Relaxed structures from a DFT study of these cases:
- an O vacancy with 2 Al in place of Hf and Zr beside it near the interface of orthorhombic Hf0.5Zr0.5O2(100) on amorphous SiO2
- an O vacancy near the interface of orthorhombic Hf0.5Zr0.5O2(100) on amorphous SiO2

They can include metastable forms and reference structures, such as a clean host or a free molecule. Learned potentials proposed many of the starting structures, and made any amorphous part.

A periodic cell (Al2Hf24O173Si37Zr24, charge -1, net moment 1 μB), relaxed in r2SCAN:
260
Lattice="11.3069 0 0 0.0483 11.343 0 0 0 25.8547" pbc="T T T"
O 9.698 7.945 0.002
O 11.201 10.23 0.043
O 6.741 1.023 0.145
O 2.884 5.97 0.149
O 4.951 7.619 0.241
O 9.315 1.822 0.251
O 0.362 6.744 0.303
O 7.273 8.806 0.259
O 4.892 4.084 0.401
O 2.459 10.89 0.385
Zr 2.429 1.811 0.967
Zr 9.121 4.078 0.953
Hf 1.106 4.943 0.971
Hf 3.565 9.275 1.095
Zr 11.306 8.563 1.2
Zr 4.65 5.804 1.305
Zr 6.847 10.664 1.289
Hf 10.47 0.577 1.45
Hf 5.924 2.741 1.361
Hf 8.239 7.36 1.407
O 8.812 10.703 1.738
O 4.263 1.559 1.776
O 10.925 3.641 1.829
O 6.604 6.159 1.858
O 1.872 8.402 1.884
O 7.7 3.283 2.428
O 2.037 3.377 2.44
O 5.329 10.049 2.415
O 0.948 1.055 2.477
O 8.906 5.573 2.587
O 9.921 7.89 2.563
O 6.495 0.993 2.738
O 3.204 5.549 2.663
O 4.167 7.881 2.679
O 11.047 10.201 2.696
O 0.703 6.087 2.933
O 5.298 3.997 3.002
O 7.495 8.638 2.968
O 3.019 10.683 3.032
O 9.794 1.584 3.114
Zr 4.612 0.479 3.638
Zr 0.275 2.82 3.637
Zr 2.433 7.296 3.649
Zr 7.073 5.084 3.669
Zr 9.282 9.662 3.744
Hf 7.958 1.782 4.037
Hf 3.443 4.05 4.038
Hf 10.314 6.267 4.035
Hf 5.662 8.558 3.985
Hf 1.266 10.851 4.005
O 3.497 1.957 4.456
O 10.341 4.202 4.521
O 5.835 6.495 4.476
O 1.251 8.759 4.503
O 8.092 11.068 4.51
O 5.069 10.309 5.035
O 0.517 1.258 5.065
O 7.311 3.527 5.074
O 2.765 5.783 5.136
O 9.582 8.061 5.066
O 1.685 3.532 5.227
O 8.486 5.797 5.234
O 6.187 1.27 5.321
O 3.96 8.049 5.288
O 10.736 10.353 5.292
O 4.694 4.22 5.725
O 0.196 6.485 5.726
O 6.971 8.778 5.677
O 2.478 11.052 5.726
O 9.177 1.976 5.779
Zr 2.318 1.784 6.315
Zr 9.133 4.048 6.335
Zr 4.582 6.309 6.319
Zr 0.079 8.605 6.309
Zr 6.859 10.87 6.307
Hf 8.127 7.399 6.616
Hf 3.647 9.658 6.643
Hf 10.386 0.606 6.653
Hf 5.89 2.851 6.691
Hf 1.373 5.1 6.689
O 6.438 6.191 7.132
O 1.935 8.506 7.13
O 8.707 10.784 7.131
O 4.16 1.695 7.177
O 10.974 3.932 7.194
O 5.403 10.212 7.648
O 0.845 1.112 7.675
O 7.667 3.39 7.747
O 3.146 5.637 7.72
O 9.902 7.92 7.654
O 2.05 3.34 7.895
O 8.777 5.664 7.857
O 4.275 7.955 7.903
O 11.059 10.206 7.877
O 6.55 1.145 7.952
O 7.52 8.534 8.332
O 5.263 3.904 8.439
O 0.754 6.242 8.372
O 3.036 10.798 8.387
O 9.812 1.641 8.48
Zr 2.501 7.425 8.914
Zr 9.217 9.762 8.916
Zr 4.767 0.643 8.971
Zr 0.263 2.842 9.037
Zr 6.964 5.159 8.957
Hf 10.193 6.392 9.2
Hf 1.212 10.874 9.229
Hf 5.724 8.672 9.298
Hf 7.987 1.821 9.392
Hf 3.403 4.012 9.399
O 5.724 6.572 9.702
O 1.181 8.792 9.659
O 10.24 4.289 9.793
O 8.045 11.145 9.82
O 3.533 1.925 10.056
O 9.598 8.165 10.232
O 5.144 10.431 10.207
O 0.956 1.281 10.298
O 2.803 5.856 10.277
O 1.548 3.764 10.426
O 8.434 5.946 10.449
O 7.393 3.613 10.461
O 10.624 10.538 10.482
O 6.165 1.452 10.625
O 3.89 8.172 10.607
O 11.301 6.577 11.022
O 6.934 8.845 10.996
O 4.699 4.29 11.056
O 2.374 10.719 11.143
O 9.267 1.933 11.205
Al 2.478 1.157 11.326
Zr 0.11 8.697 11.418
Zr 9.111 4.188 11.523
Zr 4.516 6.38 11.478
Al 9.774 0.266 11.744
Zr 6.654 10.939 11.67
Hf 1.27 5.294 11.831
Hf 8.266 7.581 11.875
Hf 5.935 3.049 12.134
O 6.44 6.335 12.212
O 10.987 3.838 12.366
O 1.724 8.256 12.382
Hf 3.35 9.397 12.366
O 8.378 10.938 12.451
O 3.399 1.157 12.849
O 2.976 5.941 12.835
O 9.866 8.543 12.838
O 8.887 5.811 13.003
O 6.025 1.281 13.14
Si 0.554 2.705 13.135
O 5.048 10.444 13.069
O 10.829 10.915 13.088
O 2.005 3.482 13.194
O 7.542 3.793 13.237
O 4.675 7.725 13.259
O 4.639 3.557 13.629
Si 6.161 7.196 13.628
O 7.341 8.25 13.6
Si 4.654 0.581 13.71
O 0.733 5.867 13.752
Si 10.249 9.684 13.985
Si 7.907 5.141 14.147
O 2.705 9.93 14.215
Si 3.216 3.655 14.346
Si 2.189 6.207 14.316
O 11.184 2.402 14.534
O 6.577 5.982 14.664
O 0.218 9.032 14.745
O 9.112 9.791 15.146
O 2.917 5.024 15.161
O 2.348 7.533 15.198
Si 1.778 9.054 15.185
O 4.633 0.719 15.346
O 2.858 2.496 15.432
O 8.792 4.958 15.489
O 0.325 0.29 16.005
Si 11.095 1.799 16.016
Si 4.056 1.897 16.326
O 9.524 1.76 16.402
O 9.458 7.423 16.362
O 5.086 3.154 16.54
Si 9.141 9.011 16.575
Si 9.435 5.841 16.699
O 1.695 9.574 16.748
O 0.573 2.761 17.061
O 10.87 5.174 17.063
Si 0.457 10.522 17.187
O 7.516 3.067 17.378
O 7.709 9.158 17.381
O 10.359 9.709 17.415
O 3.612 1.46 17.84
Si 8.798 2.203 17.77
Si 6.048 3.565 17.77
Si 11.171 3.876 18
O 8.638 5.618 18.077
O 6.101 5.143 18.172
O 0.65 0.065 18.533
O 8.346 0.887 18.578
O 9.843 3.133 18.6
Si 7.038 8.924 18.86
Si 7.35 5.825 18.994
O 5.555 2.708 19.052
O 0.777 4.302 19.249
O 5.425 9.031 19.162
Si 4.214 1.845 19.316
O 7.313 7.4 19.29
O 1.308 6.876 19.663
O 7.723 10.008 19.847
Si 8.474 0.06 19.954
O 0.621 9.362 19.995
Si 0.288 10.925 20.02
O 4.628 0.497 20.085
Si 1.203 5.402 20.331
O 10.041 11.099 20.314
O 3.296 2.66 20.396
O 7.496 5.079 20.419
O 3.095 8.695 20.462
Si 1.556 8.206 20.557
Si 4.701 8.778 20.612
O 2.663 5.097 20.926
O 7.925 0.98 21.141
O 1.008 0.41 21.154
O 5.105 4.353 21.209
Si 3.592 3.898 21.437
O 5.224 7.436 21.355
O 0.207 5.477 21.618
Si 4.68 0.157 21.676
Si 6.608 4.63 21.693
O 5.105 9.94 21.673
O 1.011 7.92 22.061
O 7.25 3.282 22.281
O 3.274 0.382 22.38
Si 7.23 1.681 22.387
O 5.73 1.092 22.474
Si 1.706 0.626 22.58
O 6.526 5.774 22.838
Si 0.453 6.576 22.802
Si 5.48 7.014 22.903
O 3.39 3.651 23.032
O 1.412 2.11 23.158
O 8.066 1.361 23.745
O 4.104 6.656 23.652
O 10.406 6.7 23.671
O 1.24 10.894 23.688
O 1.634 6.197 23.822
O 6.174 8.215 23.759
Si 2.526 2.827 24.142
Si 2.833 6.92 24.664
O 3.325 1.705 24.968
O 2.671 8.448 25.164
Si 7.932 1.858 25.261
Si 10.206 6.4 25.272
Si 5.883 8.652 25.272
Si 1.151 11.066 25.279
O 1.884 3.558 25.493
O 10.701 4.757 25.533
O 7.451 3.362 25.631
O 5.212 10.076 25.652
O 0.604 1.192 25.797
O 8.653 5.857 25.819

A periodic cell (Al2Hf24O173Si37Zr24), relaxed in r2SCAN:
260
Lattice="11.3069 0 0 0.0483 11.343 0 0 0 25.8547" pbc="T T T"
O 9.696 7.961 0.011
O 11.203 10.25 0.034
O 2.881 5.987 0.147
O 6.744 1.038 0.156
O 4.956 7.636 0.234
O 9.315 1.838 0.264
O 0.356 6.752 0.316
O 7.274 8.816 0.262
O 4.88 4.079 0.42
O 2.457 10.902 0.382
Zr 2.442 1.821 0.955
Zr 9.127 4.088 0.953
Hf 1.108 4.948 0.954
Hf 3.567 9.284 1.077
Zr 11.31 8.582 1.188
Zr 4.655 5.819 1.283
Zr 6.852 10.673 1.283
Hf 10.481 0.586 1.445
Hf 5.933 2.746 1.371
Hf 8.243 7.37 1.407
O 8.82 10.708 1.743
O 4.271 1.558 1.785
O 10.932 3.653 1.84
O 6.607 6.159 1.861
O 1.877 8.409 1.885
O 7.716 3.286 2.442
O 2.05 3.386 2.442
O 5.344 10.06 2.424
O 0.957 1.066 2.491
O 8.912 5.58 2.594
O 9.933 7.897 2.563
O 6.509 1 2.746
O 3.233 5.558 2.663
O 4.179 7.893 2.669
O 11.063 10.209 2.689
O 0.719 6.09 2.947
O 5.316 3.981 3.025
O 7.504 8.635 2.977
O 3.028 10.689 3.045
O 9.81 1.583 3.128
Zr 4.627 0.479 3.631
Zr 0.288 2.827 3.631
Zr 2.442 7.303 3.628
Zr 7.079 5.083 3.66
Zr 9.293 9.669 3.728
Hf 7.977 1.777 4.037
Hf 3.454 4.052 4.025
Hf 10.322 6.273 4.027
Hf 5.669 8.56 3.975
Hf 1.276 10.859 4.002
O 3.506 1.953 4.474
O 10.347 4.204 4.536
O 5.844 6.495 4.481
O 1.26 8.768 4.502
O 8.095 11.062 4.518
O 5.079 10.308 5.045
O 0.534 1.265 5.104
O 7.329 3.523 5.084
O 2.777 5.784 5.126
O 9.591 8.066 5.064
O 1.691 3.538 5.215
O 8.487 5.801 5.237
O 6.194 1.263 5.328
O 3.97 8.045 5.277
O 10.732 10.367 5.273
O 4.707 4.209 5.734
O 0.193 6.485 5.735
O 6.976 8.776 5.688
O 2.478 11.045 5.749
O 9.19 1.966 5.798
Zr 2.351 1.783 6.299
Zr 9.126 4.051 6.316
Zr 4.598 6.308 6.301
Zr 0.089 8.615 6.282
Zr 6.872 10.863 6.303
Hf 8.135 7.403 6.611
Hf 3.67 9.643 6.63
Hf 10.42 0.598 6.654
Hf 5.909 2.834 6.679
Hf 1.394 5.11 6.658
O 6.454 6.186 7.143
O 1.951 8.472 7.114
O 8.723 10.797 7.148
O 4.173 1.697 7.207
O 10.972 3.919 7.214
O 9.906 7.939 7.646
O 3.163 5.622 7.69
O 5.424 10.2 7.666
O 0.889 1.108 7.767
O 2.046 3.345 7.835
O 7.688 3.381 7.757
O 11.11 10.193 7.825
O 8.81 5.66 7.866
O 4.294 7.943 7.899
O 6.566 1.124 7.96
O 5.308 3.896 8.433
O 0.768 6.226 8.387
O 7.518 8.52 8.352
O 3.071 10.717 8.391
O 9.835 1.634 8.508
Zr 6.982 5.177 8.941
Zr 2.498 7.449 8.888
Zr 9.233 9.762 8.9
Zr 4.795 0.576 8.996
Zr 0.24 2.862 8.95
Hf 10.204 6.451 9.196
Hf 1.256 10.834 9.224
Hf 3.464 3.958 9.289
Hf 5.721 8.659 9.324
Hf 7.964 1.812 9.398
O 5.703 6.544 9.739
O 1.176 8.797 9.655
O 10.392 4.362 9.876
O 8.072 11.133 9.907
O 3.457 1.844 9.976
O 2.8 5.788 10.188
O 9.589 8.182 10.215
O 1.622 3.615 10.336
O 5.185 10.41 10.271
O 10.669 10.554 10.33
O 8.447 5.939 10.435
O 7.396 3.622 10.451
O 0.745 1.269 10.627
O 6.185 1.452 10.628
O 3.865 8.124 10.609
O 4.632 4.228 11.035
O 11.309 6.634 11.046
O 6.931 8.83 11.027
O 2.404 10.753 11.101
O 9.312 2.01 11.158
Al 2.486 1.18 11.347
Al 10.457 0.656 11.414
Zr 9.098 4.215 11.522
Hf 1.224 5.173 11.471
Zr 4.442 6.316 11.477
Zr 0.055 8.8 11.476
Zr 6.822 10.9 11.743
Hf 8.224 7.548 11.879
Hf 5.964 3.039 12.109
O 6.361 6.21 12.21
O 1.684 8.355 12.343
O 10.984 4.028 12.437
Hf 3.353 9.416 12.355
O 2.562 6.013 12.744
O 3.43 1.206 12.829
O 9.749 8.572 12.754
O 8.404 10.688 12.801
O 10.817 11.037 12.843
O 8.864 5.801 13.002
O 6.064 1.281 13.133
O 5.056 10.445 13.079
O 7.599 3.749 13.233
O 1.96 3.529 13.284
O 4.58 7.557 13.285
O 4.669 3.585 13.574
Si 6.095 7.059 13.637
O 7.253 8.134 13.601
Si 4.676 0.595 13.695
Si 9.805 9.987 13.709
Si 0.443 3.862 13.852
O 2.619 9.944 14.138
Si 7.92 5.099 14.166
Si 3.28 3.708 14.33
Si 2.089 6.173 14.347
O 0.618 5.389 14.388
O 11.264 9.333 14.5
O 11.082 2.683 14.648
O 6.554 5.867 14.678
O 1.939 7.58 15.028
Si 1.477 9.165 14.985
O 3.14 5.169 15.055
O 8.919 9.895 15.106
O 4.604 0.784 15.323
O 2.867 2.62 15.461
O 8.865 4.998 15.473
O 0.278 0.454 15.966
Si 11.032 1.942 16.085
Si 4.054 1.952 16.331
O 9.443 7.511 16.304
O 9.472 1.856 16.476
O 5.088 3.206 16.528
Si 9.056 9.099 16.502
O 1.5 9.61 16.573
Si 9.414 5.945 16.7
O 0.532 2.871 17.139
Si 0.356 10.616 17.095
O 10.829 5.285 17.156
O 10.237 9.857 17.344
O 7.492 3.214 17.399
O 7.638 9.164 17.358
O 3.606 1.507 17.835
Si 8.737 2.319 17.832
Si 6.006 3.659 17.78
O 8.538 5.737 18.021
Si 11.12 3.978 18.083
O 6.015 5.236 18.185
O 0.646 0.078 18.474
O 8.235 1.014 18.617
O 9.788 3.238 18.67
Si 6.995 8.978 18.85
O 5.523 2.782 19.047
Si 7.285 5.906 18.99
O 5.383 9.098 19.163
Si 4.199 1.898 19.317
O 0.768 4.365 19.304
O 7.258 7.466 19.34
O 1.331 6.935 19.69
O 7.704 10.066 19.813
Si 8.437 0.121 19.943
O 0.558 9.395 19.987
Si 0.267 10.967 19.967
O 4.633 0.559 20.088
O 10.024 11.198 20.233
O 3.269 2.707 20.392
O 7.472 5.109 20.384
Si 1.214 5.47 20.367
O 3.059 8.812 20.487
Si 1.533 8.282 20.57
Si 4.671 8.85 20.617
O 2.668 5.15 20.962
O 0.996 0.429 21.12
O 7.913 0.98 21.184
O 5.102 4.367 21.225
Si 3.584 3.93 21.445
O 5.165 7.491 21.354
O 0.199 5.543 21.635
Si 4.677 0.216 21.678
Si 6.609 4.664 21.677
O 5.113 10.001 21.679
O 0.995 7.991 22.081
O 7.27 3.327 22.274
O 3.258 0.425 22.366
Si 7.219 1.727 22.398
Si 1.686 0.649 22.55
O 5.706 1.166 22.488
O 6.527 5.826 22.805
Si 0.442 6.641 22.812
Si 5.467 7.051 22.884
O 3.379 3.669 23.038
O 1.392 2.127 23.152
O 4.109 6.671 23.662
O 10.397 6.739 23.685
O 6.166 8.248 23.748
O 1.233 10.92 23.673
O 8.056 1.4 23.755
O 1.623 6.243 23.827
Si 2.512 2.836 24.129
Si 2.835 6.94 24.66
O 3.313 1.715 24.961
O 2.674 8.467 25.172
Si 7.932 1.878 25.27
Si 10.203 6.415 25.276
Si 5.888 8.67 25.263
Si 1.153 11.085 25.263
O 1.881 3.568 25.489
O 10.7 4.767 25.533
O 7.448 3.379 25.653
O 5.219 10.093 25.659
O 0.608 1.208 25.804
O 8.655 5.869 25.827

A periodic cell (Al2Hf24O173Si37Zr24), relaxed in r2SCAN:
260
Lattice="11.3069 0 0 0.0483 11.343 0 0 0 25.8547" pbc="T T T"
O 9.696 7.97 0.01
O 11.201 10.255 0.039
O 6.739 1.051 0.142
O 2.88 5.998 0.142
O 4.95 7.646 0.238
O 9.314 1.846 0.255
O 0.357 6.763 0.31
O 7.272 8.825 0.265
O 4.887 4.101 0.403
O 2.457 10.915 0.378
Zr 9.126 4.098 0.945
Zr 2.436 1.829 0.955
Hf 1.108 4.96 0.953
Hf 3.567 9.301 1.086
Zr 11.309 8.587 1.192
Zr 4.652 5.829 1.286
Zr 6.85 10.688 1.273
Hf 10.475 0.594 1.438
Hf 5.928 2.761 1.354
Hf 8.242 7.38 1.407
O 8.816 10.716 1.736
O 4.27 1.574 1.774
O 10.93 3.666 1.829
O 6.604 6.177 1.86
O 1.875 8.423 1.887
O 7.707 3.302 2.426
O 2.044 3.396 2.438
O 5.343 10.067 2.41
O 0.953 1.072 2.472
O 8.909 5.591 2.594
O 9.931 7.906 2.564
O 6.506 1.012 2.73
O 3.219 5.567 2.656
O 4.173 7.902 2.677
O 11.054 10.218 2.691
O 0.714 6.105 2.943
O 5.308 4.004 3.009
O 7.505 8.644 2.979
O 3.028 10.7 3.023
O 9.804 1.601 3.111
Zr 4.624 0.495 3.621
Zr 0.284 2.836 3.622
Zr 2.436 7.31 3.634
Zr 7.076 5.099 3.658
Zr 9.287 9.676 3.729
Hf 7.97 1.797 4.019
Hf 3.449 4.065 4.022
Hf 10.32 6.283 4.029
Hf 5.668 8.57 3.973
Hf 1.276 10.866 3.989
O 3.501 1.969 4.452
O 10.351 4.218 4.527
O 5.842 6.507 4.483
O 1.261 8.775 4.509
O 8.099 11.083 4.503
O 5.076 10.318 5.024
O 0.527 1.269 5.062
O 7.325 3.539 5.07
O 2.771 5.795 5.128
O 9.591 8.076 5.069
O 1.689 3.547 5.221
O 8.49 5.811 5.244
O 6.188 1.282 5.302
O 3.968 8.058 5.29
O 10.739 10.369 5.279
O 4.706 4.233 5.723
O 0.195 6.497 5.74
O 6.982 8.789 5.68
O 2.486 11.062 5.721
O 9.184 1.988 5.779
Zr 2.334 1.793 6.289
Zr 9.148 4.061 6.322
Zr 4.589 6.317 6.303
Zr 0.082 8.623 6.293
Zr 6.869 10.879 6.281
Hf 10.398 0.612 6.63
Hf 8.136 7.413 6.609
Hf 3.656 9.664 6.625
Hf 5.917 2.859 6.656
Hf 1.379 5.109 6.674
O 6.446 6.214 7.15
O 1.937 8.511 7.135
O 8.715 10.795 7.122
O 4.175 1.724 7.17
O 10.979 3.938 7.211
O 5.413 10.215 7.627
O 0.853 1.121 7.674
O 7.685 3.406 7.744
O 3.155 5.638 7.701
O 9.906 7.943 7.661
O 6.568 1.155 7.922
O 2.056 3.34 7.869
O 8.803 5.673 7.876
O 4.271 7.966 7.919
O 11.073 10.219 7.862
O 7.52 8.534 8.347
O 5.308 3.919 8.424
O 0.764 6.249 8.392
O 3.046 10.804 8.371
O 9.823 1.66 8.48
Zr 4.789 0.624 8.93
Zr 6.982 5.187 8.943
Zr 2.485 7.459 8.898
Zr 9.221 9.787 8.899
Zr 0.267 2.812 9
Hf 10.198 6.448 9.208
Hf 1.228 10.888 9.219
Hf 3.471 3.987 9.308
Hf 5.73 8.662 9.298
Hf 7.982 1.831 9.366
O 5.701 6.567 9.742
O 1.174 8.82 9.676
O 8.043 11.16 9.811
O 10.39 4.35 9.889
O 3.573 1.912 10.006
O 2.818 5.821 10.218
O 9.577 8.2 10.249
O 5.154 10.423 10.183
O 0.971 1.283 10.33
O 7.407 3.631 10.44
O 1.637 3.667 10.376
O 10.607 10.6 10.44
O 8.453 5.95 10.453
O 6.183 1.457 10.602
O 3.846 8.144 10.655
O 4.675 4.277 11.047
O 0.028 6.647 11.031
O 6.912 8.847 11.018
O 2.41 10.731 11.134
O 9.302 1.995 11.194
Al 2.526 1.17 11.285
Zr 0.055 8.812 11.429
Zr 9.119 4.201 11.525
Hf 1.252 5.205 11.518
Zr 4.474 6.347 11.491
Al 9.771 0.32 11.727
Zr 6.64 10.938 11.665
Hf 8.231 7.58 11.892
Hf 5.976 3.037 12.085
O 6.402 6.294 12.216
Hf 3.301 9.384 12.382
O 8.37 11.002 12.439
O 10.99 4.101 12.504
O 1.606 8.387 12.462
O 3.364 1.209 12.844
O 2.599 6.047 12.797
O 9.821 8.524 12.858
O 8.867 5.823 13.009
O 4.996 10.453 13.046
O 10.826 10.86 13.016
O 5.998 1.275 13.105
O 7.584 3.769 13.23
O 1.976 3.555 13.297
O 4.597 7.586 13.312
O 4.687 3.546 13.561
Si 6.121 7.126 13.65
O 7.267 8.219 13.609
Si 4.617 0.598 13.689
Si 0.472 3.886 13.898
Si 10.201 9.692 13.979
Si 7.919 5.118 14.158
Si 3.308 3.664 14.325
O 2.725 9.899 14.265
Si 2.189 6.141 14.42
O 0.694 5.4 14.479
O 11.144 2.67 14.675
O 6.577 5.923 14.68
O 0.163 9.081 14.773
O 3.23 5.107 15.081
O 9.053 9.811 15.123
O 2.183 7.506 15.216
Si 1.725 9.074 15.201
O 4.596 0.747 15.322
O 2.879 2.582 15.459
O 8.855 4.976 15.474
O 0.326 0.385 15.976
Si 11.089 1.889 16.092
Si 4.061 1.916 16.338
O 9.458 7.458 16.368
O 9.525 1.795 16.474
O 5.119 3.149 16.533
Si 9.109 9.048 16.567
Si 9.427 5.877 16.72
O 1.651 9.623 16.748
O 10.843 5.202 17.144
O 0.578 2.804 17.167
Si 0.422 10.596 17.161
O 7.523 3.124 17.411
O 7.681 9.178 17.377
O 10.317 9.792 17.377
O 3.605 1.481 17.843
Si 8.781 2.241 17.833
Si 6.04 3.59 17.785
Si 11.147 3.913 18.095
O 8.578 5.653 18.055
O 6.054 5.168 18.183
O 0.608 0.128 18.513
O 8.305 0.92 18.611
O 9.82 3.164 18.68
Si 7.016 8.952 18.862
Si 7.306 5.855 18.997
O 5.544 2.725 19.057
O 5.406 9.078 19.169
Si 4.2 1.869 19.327
O 0.774 4.339 19.317
O 7.274 7.426 19.292
O 1.325 6.918 19.682
O 7.726 10.015 19.849
Si 8.46 0.073 19.973
O 0.626 9.406 19.952
Si 0.277 10.966 20.004
O 4.611 0.525 20.099
O 10.034 11.13 20.317
O 3.281 2.697 20.394
O 7.485 5.104 20.413
Si 1.215 5.456 20.37
O 3.088 8.757 20.493
Si 1.55 8.263 20.56
Si 4.696 8.823 20.626
O 2.675 5.143 20.957
O 1.012 0.439 21.136
O 7.906 0.975 21.166
O 5.109 4.362 21.213
Si 3.593 3.926 21.443
O 5.215 7.471 21.356
O 0.203 5.537 21.639
Si 4.676 0.191 21.69
Si 6.61 4.652 21.694
O 5.121 9.978 21.688
O 0.979 7.994 22.06
O 7.266 3.309 22.281
O 3.266 0.402 22.391
Si 7.222 1.709 22.396
O 5.712 1.144 22.487
Si 1.697 0.65 22.569
O 6.522 5.8 22.835
Si 0.439 6.646 22.808
Si 5.48 7.041 22.898
O 3.392 3.675 23.038
O 1.407 2.133 23.154
O 8.065 1.384 23.748
O 4.106 6.688 23.656
O 10.394 6.749 23.68
O 1.225 10.919 23.677
O 1.625 6.262 23.82
O 6.181 8.238 23.757
Si 2.524 2.847 24.134
Si 2.835 6.957 24.661
O 3.323 1.726 24.964
O 2.671 8.482 25.172
Si 7.933 1.884 25.259
Si 10.201 6.426 25.273
Si 5.888 8.675 25.267
Si 1.15 11.09 25.267
O 1.883 3.579 25.488
O 10.7 4.779 25.524
O 7.452 3.388 25.632
O 5.218 10.101 25.648
O 0.604 1.216 25.793
O 8.653 5.879 25.824
